Relaxed structures from a DFT study of these cases:
- HfCl4 adsorbed on a full inhibitor layer of benzoic acid (bound by PhCOOH + NH2* → C7H5O2* + NH3; 4.3 per nm²) on amorphous Si3N4 with 4.3 NH2 and 4.3 NH per nm²
- the reaction [C7H5O2]* + HfCl4 → Cl* + [C7H5O2]HfCl3 at a full inhibitor layer of benzoic acid (bound by PhCOOH + NH2* → C7H5O2* + NH3; 4.3 per nm²) on amorphous Si3N4 with 4.3 NH2 and 4.3 NH per nm²
- the reaction N-H* + HfCl4 → N-HfCl3* + HCl at a full inhibitor layer of benzoic acid (bound by PhCOOH + NH2* → C7H5O2* + NH3; 4.3 per nm²) on amorphous Si3N4 with 4.3 NH2 and 4.3 NH per nm²
- HfCl4 adsorbed on a full inhibitor layer of benzoic acid (bound by PhCOOH + NH2* → C7H5O2* + NH3; 4.3 per nm²), less one molecule per cell, on amorphous Si3N4 with 4.3 NH2 and 4.3 NH per nm²
- the reaction N-H* + HfCl4 → N-HfCl3* + HCl at a full inhibitor layer of benzoic acid (bound by PhCOOH + NH2* → C7H5O2* + NH3; 4.3 per nm²), less one molecule per cell, on amorphous Si3N4 with 4.3 NH2 and 4.3 NH per nm²
- the reaction [C7H5O2]* + HfCl4 → Cl* + [C7H5O2]HfCl3 at a full inhibitor layer of benzoic acid (bound by PhCOOH + NH2* → C7H5O2* + NH3; 4.3 per nm²), less one molecule per cell, on amorphous Si3N4 with 4.3 NH2 and 4.3 NH per nm²

They can include metastable forms and reference structures, such as a clean host or a free molecule. Learned potentials proposed many of the starting structures, and made any amorphous part.

A slab (C28H40N42O8Si31), relaxed in r2SCAN+rVV10 with the first 39 atoms held:
149
Lattice="10.7284 0 0 0.5929 10.8538 0 0 0 27.5" pbc="T T F"
H 2.188 4.547 6
H 5.754 2.33 6.18
H 10.494 4.261 6.169
H 3.997 7.335 6.398
H 6.981 8.052 6.417
H 3.483 2.948 6.589
H 6.258 10.457 6.727
H 5.228 4.859 6.786
Si 1.007 4.577 6.898
H 1.956 8.568 7.009
H 10.335 1.802 7.178
N 3.734 6.919 7.282
Si 5.192 1.868 7.478
N 3.711 2.662 7.536
N 8.811 6.255 7.483
H 2.967 10.382 7.474
N 5.474 0.144 7.553
H 8.732 0.884 7.605
H 11.187 8.916 7.608
N 0.959 6.191 7.706
Si 7.428 7.49 7.714
N 8.138 0.096 7.828
Si 4.791 5.75 7.882
Si 2.231 7.385 7.867
N 10.335 8.554 8.019
N 1.193 3.546 8.275
Si 10.277 6.88 8.401
N 3.258 10.443 8.433
Si 10.619 2.415 8.501
N 6.178 6.616 8.522
Si 6.697 0.455 8.707
N 6.376 2.136 8.839
Si 2.889 3.427 8.774
Si 9.291 9.658 8.783
Si 8.696 4.95 8.914
N 7.897 8.588 8.904
N 9.094 3.269 8.985
N 3.942 4.813 9.137
N 2.371 7.853 9.543
Si 2.258 0.797 9.612
N 0.538 1.138 9.562
Si 3.479 9.263 9.636
Si 7.492 3.032 9.834
N 9.802 5.961 9.785
N 7.271 4.74 9.887
N 3.083 2.264 9.99
N 4.978 8.645 10.027
Si 6.638 8.917 10.037
Si 6.419 6.198 10.212
N 7.108 10.528 10.343
N 9.646 10.513 10.316
Si 3.931 5.094 10.829
N 3.405 10.564 10.808
Si 10.523 0.262 10.901
Si 1.96 7.076 11.11
N 7.047 7.581 11.079
N 5.006 6.296 11.233
N 2.301 5.345 11.276
Si 10.035 5.751 11.449
N 7.759 2.461 11.46
Si 8.429 10.319 11.513
Si 3.664 2.456 11.608
N 4.653 3.802 11.648
Si 4.696 7.947 11.636
N 0.953 9.68 11.63
N 10.524 4.107 11.796
N 11.103 7.059 11.752
N 4.742 1.259 12.167
N 3.03 7.997 12.154
N 10.478 1.365 12.263
Si 9.417 2.777 12.29
Si 1.442 4.224 12.303
Si 4.366 10.71 12.255
N 8.947 8.845 12.378
Si 6.435 1.718 12.483
N 2.214 2.693 12.544
N 8.722 6.004 12.511
Si 7.932 7.479 12.503
Si 10.631 8.568 12.455
H 4.855 4.115 12.597
N 5.276 9.291 12.597
N 7.392 0.378 12.892
Si 2.129 9.362 12.862
Si 1.28 1.387 13.189
H 8.577 5.281 13.215
N 2.932 10.837 13.317
H 5.498 9.173 13.576
H 7.81 10.679 13.719
O 6.256 2.72 13.838
N 9.002 3.325 13.865
O 1.319 4.882 13.861
O 6.941 7.517 13.866
N 0.858 8.802 13.892
O 3.531 5.11 14.222
H 8.35 2.797 14.421
H 9.806 3.566 14.431
C 2.385 5.2 14.612
O 0.7 1.738 14.712
H 0.924 8.139 14.652
H 4.662 7.596 14.904
C 5.832 2.167 14.998
O 5.516 1 15.089
C 7.396 7.774 15.108
H 7.025 4.626 15.168
O 8.548 7.584 15.436
H 10.672 6.091 15.469
C 4.995 8.23 15.719
C 1.397 2.127 15.797
O 2.588 2.331 15.79
C 2.006 5.686 15.959
C 6.36 8.36 15.99
H 9.504 1.442 16.078
C 6.588 4.3 16.103
C 5.891 3.091 16.155
C 0.707 6.12 16.238
H 3.009 8.788 16.308
C 4.068 8.884 16.518
H 3.984 5.379 16.713
C 9.901 1.936 16.957
C 0.517 2.318 16.976
C 2.985 5.724 16.951
C 6.785 9.109 17.09
H 7.317 5.975 17.227
C 6.744 5.057 17.259
H 7.847 9.197 17.282
H 4.763 1.736 17.357
C 5.313 2.668 17.354
C 0.401 6.616 17.498
C 4.496 9.657 17.591
H 10.127 6.977 17.695
C 5.853 9.757 17.884
H 8.046 1.906 18.035
C 9.093 2.187 18.057
C 1.05 2.93 18.11
H 2.093 3.226 18.099
C 2.666 6.192 18.216
H 3.768 10.183 18.198
C 5.443 3.444 18.495
C 6.174 4.629 18.452
C 1.379 6.647 18.487
H 6.185 10.36 18.721
H 3.429 6.216 18.987
C 9.625 2.816 19.177
C 0.239 3.182 19.205
H 4.983 3.123 19.423
H 6.298 5.225 19.35
H 1.137 7.027 19.473
H 8.987 3.026 20.029
H 0.649 3.678 20.077

A slab (C28H40N42O8Si31), relaxed in r2SCAN+rVV10 with the first 39 atoms held:
149
Lattice="10.7284 0 0 0.5929 10.8538 0 0 0 27.5" pbc="T T F"
H 2.188 4.547 6
H 5.754 2.33 6.18
H 10.494 4.261 6.169
H 3.997 7.335 6.398
H 6.981 8.052 6.417
H 3.483 2.948 6.589
H 6.258 10.457 6.727
H 5.228 4.859 6.786
Si 1.007 4.577 6.898
H 1.956 8.568 7.009
H 10.335 1.802 7.178
N 3.734 6.919 7.282
Si 5.192 1.868 7.478
N 3.711 2.662 7.536
N 8.811 6.255 7.483
H 2.967 10.382 7.474
N 5.474 0.144 7.553
H 8.732 0.884 7.605
H 11.187 8.916 7.608
N 0.959 6.191 7.706
Si 7.428 7.49 7.714
N 8.138 0.096 7.828
Si 4.791 5.75 7.882
Si 2.231 7.385 7.867
N 10.335 8.554 8.019
N 1.193 3.546 8.275
Si 10.277 6.88 8.401
N 3.258 10.443 8.433
Si 10.619 2.415 8.501
N 6.178 6.616 8.522
Si 6.697 0.455 8.707
N 6.376 2.136 8.839
Si 2.889 3.427 8.774
Si 9.291 9.658 8.783
Si 8.696 4.95 8.914
N 7.897 8.588 8.904
N 9.094 3.269 8.985
N 3.942 4.813 9.137
N 2.371 7.853 9.543
Si 2.259 0.798 9.612
N 0.538 1.138 9.561
Si 3.479 9.263 9.636
Si 7.492 3.032 9.834
N 9.802 5.961 9.785
N 7.271 4.74 9.887
N 3.084 2.265 9.991
N 4.978 8.646 10.028
Si 6.638 8.917 10.037
Si 6.418 6.198 10.212
N 7.108 10.529 10.343
N 9.647 10.512 10.316
Si 3.931 5.093 10.829
N 3.406 10.564 10.808
Si 10.525 0.26 10.9
Si 1.961 7.076 11.112
N 7.044 7.581 11.081
N 5.005 6.296 11.233
N 2.301 5.345 11.277
Si 10.036 5.75 11.449
N 7.759 2.46 11.459
Si 8.43 10.318 11.512
Si 3.665 2.455 11.608
N 4.654 3.802 11.648
Si 4.698 7.947 11.637
N 0.954 9.679 11.629
N 10.524 4.106 11.795
N 11.104 7.059 11.754
N 4.743 1.259 12.167
N 3.031 7.997 12.156
N 10.479 1.364 12.262
Si 9.418 2.776 12.289
Si 1.442 4.223 12.303
Si 4.367 10.71 12.255
N 8.947 8.845 12.376
Si 6.437 1.717 12.483
N 2.215 2.692 12.545
N 8.723 6.003 12.51
Si 7.932 7.479 12.503
Si 10.631 8.569 12.454
H 4.859 4.114 12.596
N 5.276 9.291 12.599
N 7.395 0.377 12.891
Si 2.129 9.362 12.863
Si 1.28 1.385 13.188
H 8.576 5.279 13.213
N 2.933 10.836 13.316
H 5.487 9.171 13.582
H 7.817 10.679 13.72
O 6.261 2.72 13.838
N 9.003 3.323 13.864
O 1.317 4.878 13.861
O 6.945 7.514 13.868
N 0.854 8.808 13.893
O 3.529 5.104 14.228
H 8.349 2.795 14.418
H 9.809 3.558 14.431
C 2.382 5.193 14.616
O 0.699 1.736 14.711
H 0.914 8.152 14.659
H 4.67 7.565 14.901
C 5.831 2.168 14.996
O 5.512 1.002 15.087
C 7.398 7.786 15.108
H 7.044 4.617 15.177
O 8.554 7.616 15.435
H 10.666 6.075 15.47
C 4.991 8.208 15.714
C 1.403 2.114 15.794
O 2.595 2.31 15.784
C 2 5.677 15.963
C 6.353 8.36 15.988
H 9.506 1.45 16.089
C 6.592 4.296 16.108
C 5.887 3.092 16.153
C 0.699 6.107 16.24
H 2.995 8.737 16.296
C 4.052 8.852 16.507
H 3.979 5.378 16.717
C 9.91 1.944 16.965
C 0.531 2.31 16.979
C 2.979 5.718 16.955
C 6.764 9.121 17.084
H 7.317 5.969 17.238
H 4.733 1.748 17.342
C 5.29 2.675 17.346
C 6.738 5.054 17.264
H 7.825 9.227 17.277
C 0.392 6.603 17.5
C 4.466 9.637 17.577
H 10.117 6.961 17.696
C 5.82 9.758 17.873
H 8.06 1.943 18.051
C 9.111 2.208 18.068
C 1.078 2.914 18.11
H 2.125 3.195 18.092
C 2.658 6.188 18.219
H 3.728 10.154 18.181
C 5.41 3.453 18.486
C 6.148 4.634 18.45
C 1.369 6.638 18.49
H 6.142 10.37 18.708
H 3.421 6.218 18.989
C 9.656 2.831 19.186
C 0.276 3.176 19.21
H 6.262 5.231 19.348
H 4.933 3.138 19.408
H 1.126 7.02 19.475
H 9.026 3.05 20.04
H 0.697 3.666 20.08

A slab (C28Cl4H40HfN42O8Si31), relaxed in r2SCAN+rVV10 with the first 39 atoms held:
154
Lattice="10.7284 0 0 0.5929 10.8538 0 0 0 30" pbc="T T F"
H 2.188 4.547 6
H 5.754 2.33 6.18
H 10.494 4.261 6.169
H 3.997 7.335 6.398
H 6.981 8.052 6.417
H 3.483 2.948 6.589
H 6.258 10.457 6.727
H 5.228 4.859 6.786
Si 1.007 4.577 6.898
H 1.956 8.568 7.009
H 10.335 1.802 7.178
N 3.734 6.919 7.282
Si 5.192 1.868 7.478
N 3.711 2.662 7.536
N 8.811 6.255 7.483
H 2.967 10.382 7.474
N 5.474 0.144 7.553
H 8.732 0.884 7.606
H 11.187 8.916 7.608
N 0.959 6.191 7.706
Si 7.428 7.49 7.714
N 8.138 0.096 7.828
Si 4.791 5.75 7.882
Si 2.231 7.385 7.867
N 10.335 8.554 8.019
N 1.193 3.546 8.275
Si 10.277 6.88 8.401
N 3.258 10.443 8.433
Si 10.619 2.415 8.501
N 6.178 6.616 8.522
Si 6.697 0.455 8.707
N 6.376 2.136 8.839
Si 2.889 3.427 8.774
Si 9.291 9.658 8.783
Si 8.696 4.95 8.914
N 7.897 8.588 8.904
N 9.094 3.269 8.985
N 3.942 4.813 9.137
N 2.371 7.853 9.543
Si 2.266 0.796 9.613
N 0.548 1.163 9.574
Si 3.469 9.265 9.646
N 9.802 5.956 9.795
Si 7.487 3.035 9.853
N 7.274 4.749 9.893
N 3.094 2.257 9.977
N 4.963 8.627 10.008
Si 6.608 8.925 10.008
Si 6.401 6.198 10.216
N 7.093 10.53 10.319
N 9.651 10.565 10.28
Si 3.945 5.063 10.835
N 3.412 10.571 10.812
Si 10.529 0.283 10.892
Si 2 7.061 11.104
N 6.961 7.622 11.13
N 5 6.277 11.232
N 2.316 5.326 11.28
Si 8.429 10.313 11.443
N 7.756 2.487 11.495
Si 10.066 5.757 11.462
Si 3.678 2.425 11.589
N 4.702 3.748 11.596
N 0.976 9.685 11.559
N 0.414 7.055 11.74
Si 4.733 7.939 11.655
N 10.572 4.147 11.909
N 3.041 8.014 12.143
N 4.732 1.227 12.18
N 8.983 8.835 12.219
N 10.46 1.364 12.297
Si 9.428 2.805 12.326
Si 4.33 10.689 12.295
Si 1.512 4.239 12.385
Si 10.645 8.584 12.352
Si 6.42 1.681 12.5
N 2.225 2.661 12.528
H 4.923 4.069 12.539
N 8.727 6.033 12.51
Si 7.964 7.516 12.475
N 5.194 9.264 12.695
N 7.268 0.244 12.818
Si 2.097 9.338 12.863
H 6.123 9.49 13.024
Si 1.28 1.381 13.196
H 8.573 5.315 13.218
N 2.88 10.811 13.32
H 7.669 0.044 13.725
O 3.88 5.161 13.79
O 6.328 2.558 13.943
N 9.021 3.335 13.895
N 0.765 8.789 13.858
O 1.677 4.77 14.004
O 7.123 7.699 13.967
H 8.352 2.85 14.468
H 9.779 3.71 14.452
C 2.928 4.942 14.513
O 0.773 1.68 14.798
O 5.521 0.745 15.015
O 8.983 8.224 15.047
C 5.966 1.867 15.064
C 7.751 8.076 15.059
H 9.925 0.909 15.168
H 5.179 8.947 15.25
O 2.913 1.798 15.485
H 7.26 4.28 15.491
Cl 8.809 0.374 15.611
Hf 11.038 8.113 15.709
C 1.751 1.695 15.773
H 5.053 5.72 15.821
C 3.087 4.894 15.979
Cl 2.618 7.85 15.989
Cl 10.213 5.901 16.076
C 5.671 8.824 16.207
C 6.285 2.555 16.336
C 6.977 8.338 16.271
C 7.017 3.742 16.399
H 1.163 4.108 16.433
C 4.289 5.374 16.506
C 2.087 4.478 16.843
H 10.025 2.434 16.85
C 1.254 1.58 17.161
H 4.028 9.584 17.339
H 5.41 0.949 17.434
C 5.035 9.195 17.383
C 5.948 1.885 17.513
C 7.617 8.183 17.509
C 10.717 2.003 17.563
C 7.438 4.229 17.63
H 8.622 7.789 17.553
H 8.024 5.139 17.673
H 3.163 0.863 17.788
Cl 10.891 9.256 17.789
C 4.454 5.484 17.873
C 2.163 1.118 18.114
C 2.258 4.559 18.216
H 5.369 5.903 18.271
C 5.669 9.044 18.609
C 6.332 2.397 18.741
C 3.436 5.079 18.733
C 6.957 8.519 18.675
C 7.09 3.563 18.799
C 10.351 1.917 18.898
H 1.467 4.22 18.876
H 9.365 2.246 19.2
C 1.789 1.015 19.442
H 5.151 9.328 19.518
H 7.452 8.386 19.63
H 6.059 1.877 19.652
C 0.513 1.405 19.835
H 7.407 3.958 19.758
H 3.566 5.17 19.806
H 2.493 0.638 20.175
H 0.216 1.322 20.874

A slab (C28Cl3H39HfN42O8Si31), relaxed in r2SCAN+rVV10 with the first 39 atoms held:
152
Lattice="10.7284 0 0 0.5929 10.8538 0 0 0 30" pbc="T T F"
H 2.188 4.547 6
H 5.754 2.33 6.18
H 10.494 4.261 6.169
H 3.997 7.335 6.398
H 6.981 8.052 6.417
H 3.483 2.948 6.589
H 6.258 10.457 6.727
H 5.228 4.859 6.786
Si 1.007 4.577 6.898
H 1.956 8.568 7.009
H 10.335 1.802 7.178
N 3.734 6.919 7.282
Si 5.192 1.868 7.478
N 3.711 2.662 7.536
N 8.811 6.255 7.483
H 2.967 10.382 7.474
N 5.474 0.144 7.553
H 8.732 0.884 7.606
H 11.187 8.916 7.608
N 0.959 6.191 7.706
Si 7.428 7.49 7.714
N 8.138 0.096 7.828
Si 4.791 5.75 7.882
Si 2.231 7.385 7.867
N 10.335 8.554 8.019
N 1.193 3.546 8.275
Si 10.277 6.88 8.401
N 3.258 10.443 8.433
Si 10.619 2.415 8.501
N 6.178 6.616 8.522
Si 6.697 0.455 8.707
N 6.376 2.136 8.839
Si 2.889 3.427 8.774
Si 9.291 9.658 8.783
Si 8.696 4.95 8.914
N 7.897 8.588 8.904
N 9.094 3.269 8.985
N 3.942 4.813 9.137
N 2.371 7.853 9.543
Si 2.254 0.796 9.612
N 0.535 1.148 9.575
Si 3.469 9.266 9.644
Si 7.491 3.034 9.846
N 9.8 5.959 9.791
N 7.274 4.748 9.891
N 3.087 2.255 9.978
N 4.967 8.635 10.003
Si 6.616 8.927 10.012
Si 6.404 6.198 10.213
N 7.107 10.53 10.337
N 9.659 10.518 10.306
Si 3.938 5.072 10.833
N 3.382 10.567 10.816
Si 10.531 0.264 10.914
Si 1.987 7.064 11.103
N 6.982 7.618 11.116
N 2.301 5.331 11.249
N 4.999 6.286 11.228
N 7.765 2.463 11.472
Si 10.052 5.742 11.455
Si 8.437 10.302 11.483
Si 3.669 2.437 11.592
N 4.694 3.759 11.593
Si 4.722 7.945 11.645
N 0.954 9.673 11.637
N 0.401 7.043 11.747
N 10.55 4.124 11.866
N 3.037 8.013 12.149
N 4.723 1.231 12.177
N 10.471 1.358 12.297
Si 9.424 2.782 12.316
Si 1.484 4.241 12.346
N 8.975 8.826 12.317
Si 4.314 10.7 12.287
Si 10.645 8.544 12.417
Si 6.418 1.694 12.48
N 2.22 2.682 12.526
H 4.922 4.071 12.536
N 8.71 6 12.498
Si 7.949 7.485 12.484
N 5.193 9.278 12.667
N 7.273 0.268 12.85
Si 2.104 9.333 12.897
H 6.135 9.513 12.953
Si 1.28 1.403 13.223
H 8.586 5.286 13.217
N 2.881 10.817 13.341
O 3.755 5.247 13.74
H 7.602 0.038 13.781
O 6.315 2.696 13.826
N 9.03 3.313 13.897
O 1.545 4.881 13.927
O 7.016 7.624 13.92
N 0.821 8.702 13.931
H 9.85 3.547 14.446
C 2.759 5.201 14.437
H 8.391 2.784 14.469
O 0.8 1.801 14.78
H 5.172 9.089 14.897
C 5.955 2.132 15.014
C 7.622 7.973 15.035
O 5.562 0.992 15.084
H 7.099 4.622 15.109
O 8.865 7.886 15.082
O 2.915 2.047 15.513
H 4.696 6.489 15.636
C 1.737 1.953 15.759
Hf 10.709 8.798 15.753
Cl 9.382 10.777 15.826
C 2.833 5.466 15.88
C 5.595 9.1 15.892
C 6.865 4.221 16.086
C 6.826 8.493 16.14
C 6.211 2.992 16.186
H 0.998 4.506 16.402
C 3.968 6.132 16.353
H 9.87 2.356 16.567
H 4.067 10.352 16.681
C 1.892 4.982 16.775
C 4.962 9.797 16.909
C 1.181 1.992 17.13
Cl 1.731 9.636 17.052
C 7.244 4.894 17.239
H 7.801 5.819 17.168
Cl 10.458 6.984 17.311
C 10.56 2.216 17.388
C 5.893 2.473 17.443
C 7.377 8.528 17.43
H 5.41 1.505 17.486
H 8.332 8.058 17.621
C 4.146 6.315 17.71
H 3.123 1.687 17.96
C 2.099 5.116 18.141
H 5.013 6.853 18.072
C 2.073 1.824 18.189
C 5.49 9.802 18.19
C 6.919 4.378 18.487
C 6.693 9.15 18.457
C 6.226 3.174 18.589
C 3.219 5.787 18.607
C 10.103 2.257 18.699
H 1.366 4.721 18.832
H 9.052 2.438 18.892
H 4.967 10.325 18.984
H 7.211 4.915 19.383
C 1.613 1.838 19.494
H 7.112 9.151 19.456
H 5.969 2.774 19.563
H 3.369 5.912 19.674
C 0.26 2.052 19.75
H 2.305 1.693 20.315
H 10.627 2.069 20.772

A slab (C28H40N42O8Si31), relaxed in r2SCAN+rVV10 with the first 39 atoms held:
149
Lattice="10.7284 0 0 0.5929 10.8538 0 0 0 27.5" pbc="T T F"
H 2.188 4.547 6
H 5.754 2.33 6.18
H 10.494 4.261 6.169
H 3.997 7.335 6.398
H 6.981 8.052 6.417
H 3.483 2.948 6.589
H 6.258 10.457 6.727
H 5.228 4.859 6.786
Si 1.007 4.577 6.898
H 1.956 8.568 7.009
H 10.335 1.802 7.178
N 3.734 6.919 7.282
Si 5.192 1.868 7.478
N 3.711 2.662 7.536
N 8.811 6.255 7.483
H 2.967 10.382 7.474
N 5.474 0.144 7.553
H 8.732 0.884 7.605
H 11.187 8.916 7.608
N 0.959 6.191 7.706
Si 7.428 7.49 7.714
N 8.138 0.096 7.828
Si 4.791 5.75 7.882
Si 2.231 7.385 7.867
N 10.335 8.554 8.019
N 1.193 3.546 8.275
Si 10.277 6.88 8.401
N 3.258 10.443 8.433
Si 10.619 2.415 8.501
N 6.178 6.616 8.522
Si 6.697 0.455 8.707
N 6.376 2.136 8.839
Si 2.889 3.427 8.774
Si 9.291 9.658 8.783
Si 8.696 4.95 8.914
N 7.897 8.588 8.904
N 9.094 3.269 8.985
N 3.942 4.813 9.137
N 2.371 7.853 9.543
Si 2.258 0.797 9.612
N 0.538 1.138 9.562
Si 3.479 9.263 9.636
Si 7.492 3.032 9.834
N 9.801 5.961 9.785
N 7.272 4.74 9.888
N 3.083 2.265 9.991
N 4.978 8.646 10.028
Si 6.639 8.916 10.038
Si 6.419 6.198 10.212
N 7.107 10.528 10.343
N 9.646 10.513 10.317
Si 3.931 5.094 10.829
N 3.404 10.563 10.809
Si 10.523 0.261 10.902
Si 1.959 7.076 11.11
N 7.048 7.58 11.078
N 5.006 6.296 11.234
N 2.301 5.345 11.276
Si 10.035 5.751 11.448
N 7.759 2.46 11.459
Si 8.428 10.319 11.513
Si 3.664 2.455 11.608
N 4.652 3.802 11.648
Si 4.695 7.947 11.637
N 0.952 9.679 11.631
N 10.523 4.106 11.794
N 11.103 7.059 11.752
N 4.742 1.259 12.168
N 3.03 7.996 12.155
N 10.478 1.364 12.265
Si 9.417 2.776 12.288
Si 1.441 4.223 12.301
Si 4.366 10.71 12.254
N 8.945 8.846 12.38
Si 6.436 1.719 12.484
N 2.213 2.692 12.544
N 8.725 6.005 12.513
Si 7.931 7.479 12.504
Si 10.63 8.567 12.455
H 4.859 4.115 12.596
N 5.276 9.29 12.597
N 7.393 0.38 12.893
Si 2.128 9.361 12.863
Si 1.28 1.386 13.19
H 8.574 5.278 13.212
N 2.932 10.836 13.316
H 5.484 9.17 13.58
H 7.812 10.681 13.72
O 6.257 2.726 13.835
N 9.004 3.327 13.863
O 1.313 4.878 13.86
O 6.938 7.511 13.864
N 0.856 8.8 13.893
O 3.524 5.111 14.227
H 8.362 2.794 14.426
H 9.811 3.576 14.423
C 2.377 5.198 14.614
O 0.702 1.741 14.714
H 0.922 8.138 14.652
H 4.652 7.555 14.885
C 5.837 2.174 14.997
O 5.525 1.007 15.093
C 7.38 7.783 15.108
H 7.027 4.634 15.159
O 8.531 7.61 15.447
H 10.657 6.071 15.467
C 4.967 8.208 15.692
C 1.416 2.121 15.792
O 2.61 2.302 15.775
C 1.993 5.683 15.96
C 6.328 8.362 15.976
H 9.502 1.53 16.089
C 6.586 4.313 16.095
C 5.893 3.103 16.151
C 0.69 6.108 16.237
H 2.968 8.75 16.249
C 4.023 8.863 16.47
H 3.973 5.394 16.715
C 9.922 2.007 16.966
C 0.551 2.337 16.979
C 2.971 5.731 16.952
C 6.73 9.132 17.069
C 6.736 5.077 17.247
H 7.308 5.995 17.212
C 5.31 2.685 17.35
H 7.789 9.239 17.272
H 4.761 1.753 17.355
C 0.38 6.604 17.495
C 4.428 9.659 17.535
H 10.103 6.958 17.691
C 5.78 9.779 17.843
H 8.072 2.05 18.052
C 9.13 2.287 18.07
C 1.115 2.922 18.112
H 2.168 3.176 18.096
H 3.686 10.185 18.124
C 2.648 6.201 18.216
C 6.159 4.656 18.44
C 5.432 3.469 18.487
C 1.357 6.645 18.485
H 6.095 10.399 18.675
H 3.41 6.234 18.986
C 9.691 2.892 19.19
C 0.32 3.201 19.213
H 6.276 5.258 19.334
H 4.968 3.152 19.414
H 1.111 7.027 19.47
H 9.068 3.125 20.045
H 0.754 3.676 20.085

A slab (C28Cl4H40HfN42O8Si31), relaxed in r2SCAN+rVV10 with the first 39 atoms held:
154
Lattice="10.7284 0 0 0.5929 10.8538 0 0 0 30" pbc="T T F"
H 2.188 4.547 6
H 5.754 2.33 6.18
H 10.494 4.261 6.169
H 3.997 7.335 6.398
H 6.981 8.052 6.418
H 3.483 2.948 6.589
H 6.258 10.457 6.727
H 5.228 4.859 6.786
Si 1.007 4.577 6.898
H 1.956 8.568 7.009
H 10.335 1.802 7.178
N 3.734 6.919 7.282
Si 5.192 1.868 7.478
N 3.711 2.662 7.536
N 8.811 6.255 7.483
H 2.967 10.382 7.474
N 5.474 0.144 7.553
H 8.732 0.884 7.606
H 11.187 8.916 7.608
N 0.959 6.191 7.706
Si 7.428 7.49 7.714
N 8.138 0.096 7.828
Si 4.791 5.75 7.882
Si 2.231 7.385 7.867
N 10.335 8.554 8.019
N 1.193 3.546 8.275
Si 10.277 6.88 8.401
N 3.258 10.443 8.433
Si 10.619 2.415 8.501
N 6.178 6.616 8.522
Si 6.697 0.455 8.707
N 6.376 2.136 8.839
Si 2.889 3.427 8.774
Si 9.291 9.658 8.783
Si 8.696 4.95 8.914
N 7.897 8.588 8.904
N 9.094 3.269 8.985
N 3.942 4.813 9.137
N 2.371 7.853 9.543
Si 2.261 0.803 9.611
N 0.547 1.14 9.56
Si 3.465 9.264 9.646
Si 7.48 3.037 9.831
N 9.806 5.964 9.775
N 7.268 4.741 9.878
N 3.086 2.27 9.994
N 4.973 8.662 10.014
Si 6.632 8.925 10.03
Si 6.421 6.2 10.214
N 7.121 10.533 10.332
N 9.671 10.51 10.296
Si 3.928 5.087 10.833
N 3.382 10.575 10.835
Si 10.538 0.253 10.897
Si 1.97 7.079 11.118
N 7.008 7.601 11.102
N 5.004 6.289 11.218
N 2.301 5.344 11.279
Si 10.045 5.758 11.432
N 7.719 2.469 11.465
Si 8.452 10.293 11.479
Si 3.659 2.453 11.613
Si 4.723 7.943 11.623
N 4.634 3.809 11.697
N 0.985 9.704 11.678
N 10.524 4.101 11.751
N 0.386 7.065 11.755
N 4.753 1.251 12.126
N 3.055 8.007 12.136
N 10.452 1.379 12.236
Si 4.4 10.695 12.239
Si 9.397 2.804 12.257
Si 1.427 4.229 12.303
N 8.978 8.834 12.305
N 8.692 5.981 12.43
Si 6.437 1.671 12.48
Si 7.957 7.485 12.494
Si 10.654 8.568 12.486
N 2.205 2.683 12.554
N 5.325 9.288 12.571
H 4.765 4.14 12.655
N 7.404 0.333 12.854
Si 2.166 9.336 12.912
H 8.557 5.26 13.142
Si 1.232 1.399 13.174
N 2.986 10.851 13.422
H 5.477 9.118 13.562
H 7.993 10.66 13.714
N 8.921 3.395 13.788
O 1.221 4.873 13.84
N 0.886 8.797 13.91
O 6.231 2.394 14.029
O 7.152 7.482 13.991
H 8.211 2.908 14.313
O 3.402 5.162 14.285
H 9.692 3.619 14.403
C 2.245 5.214 14.648
H 0.907 8.215 14.734
O 9.201 7.65 14.89
O 5.077 0.726 15.012
C 8.005 7.488 15.043
C 5.974 1.585 15.062
Cl 0.55 1.791 15.069
Cl 4.249 8.578 15.342
H 10.424 5.287 15.668
H 5.855 5.929 15.758
C 1.794 5.645 15.986
Hf 3.757 10.846 16.035
H 7.179 3.796 16.092
C 6.952 1.661 16.158
O 3.074 1.951 16.391
C 0.451 5.61 16.37
C 7.421 7.274 16.377
C 7.536 2.875 16.532
H 7.488 10.388 16.474
O 4.733 3.413 16.639
H 3.782 6.126 16.555
C 6.352 6.41 16.594
C 7.364 0.469 16.757
C 2.756 6.106 16.883
Cl 1.742 10.135 17.044
C 3.751 2.847 17.083
H 8.929 8.507 17.255
C 8.527 2.891 17.498
C 8.064 7.886 17.456
C 10.821 6.021 17.645
C 8.382 0.493 17.699
H 8.969 3.833 17.8
H 1.188 2.65 17.911
H 9.781 6.001 17.944
C 5.947 6.15 17.898
Cl 5.015 10.561 18.011
C 8.962 1.698 18.069
H 5.151 5.441 18.068
C 2.392 6.541 18.145
H 9.327 10.425 18.142
C 3.213 3.11 18.442
C 1.058 6.49 18.53
C 1.851 2.976 18.704
C 7.611 7.676 18.746
H 9.761 1.7 18.801
H 3.147 6.922 18.823
C 6.556 6.795 18.967
H 5.144 3.572 19.239
C 4.084 3.511 19.454
H 0.766 6.823 19.52
H 8.087 8.181 19.579
C 1.359 3.289 19.963
H 6.208 6.606 19.976
H 0.295 3.222 20.162
C 3.591 3.792 20.72
C 2.226 3.696 20.971
H 4.27 4.083 21.513
H 1.838 3.931 21.955
